Relaxed structures from a DFT study of the aqueous oxidation of the Si-H bond of SiH3-H by HO2⁻; 3 further explicit waters, multistep oxidation

They can include metastable forms and fragments. Learned potentials proposed many of the starting structures.

The reactants' complex (11 H, 5 O and 1 Si atoms, charge -1, singlet), relaxed in B3LYP-D4 in a continuum of water:
17
pbc="F F F"
Si -0.023 0.485 2.723
H 1.236 0.716 1.97
O 0.206 -0.209 -1.015
O 1.613 0.19 -0.986
O 0.127 -2.638 -0.018
O -0.172 -0.817 -3.556
O -1.174 2.026 -0.964
H -0.398 -0.947 2.633
H 0.188 0.853 4.146
H -1.103 1.324 2.149
H 1.753 0.42 -0.051
H 0.157 -1.695 -0.377
H -0.043 -2.536 0.93
H -0.023 -0.568 -2.591
H -0.326 0.026 -4.006
H -0.641 1.169 -0.956
H -1.376 2.2 -0.033

The products' complex (11 H, 5 O and 1 Si atoms, charge -1, singlet), relaxed in B3LYP-D4 in a continuum of water:
17
pbc="F F F"
Si -0.699 0.363 -2.34
H 0.116 1.263 1.872
O -0.236 0.1 -0.821
O 2.169 -0.51 0.043
O -1.344 -1.508 0.938
O -0.235 1.868 1.194
O 0.827 -0.639 2.526
H -1.143 1.774 -2.576
H -1.848 -0.503 -2.755
H 0.393 0.105 -3.332
H 1.279 -0.258 -0.359
H -2.194 -1.119 1.189
H -0.982 -0.903 0.218
H -0.271 1.28 0.388
H 2.722 0.278 -0.061
H 0.006 -0.999 2.12
H 1.437 -0.592 1.755

An intermediate (11 H, 5 O and 1 Si atoms, charge -1, singlet), relaxed in B3LYP-D4 in a continuum of water:
17
pbc="F F F"
Si -1.686 -1.448 -0.255
H -2.548 -0.564 -1.101
O -0.667 0.212 0.196
O -1.509 1.26 0.749
O 1.31 -0.039 1.989
O 0.837 1.374 -1.684
O 3.027 1.151 0.086
H -0.308 -1.837 -0.701
H -2.051 -1.536 1.191
H -2.364 -2.774 -0.676
H -2.057 1.522 -0.013
H 0.543 0.008 1.351
H 1.462 -0.986 2.127
H 0.898 0.762 -2.432
H 0.239 0.918 -1.026
H 2.53 0.711 0.811
H 2.344 1.267 -0.61
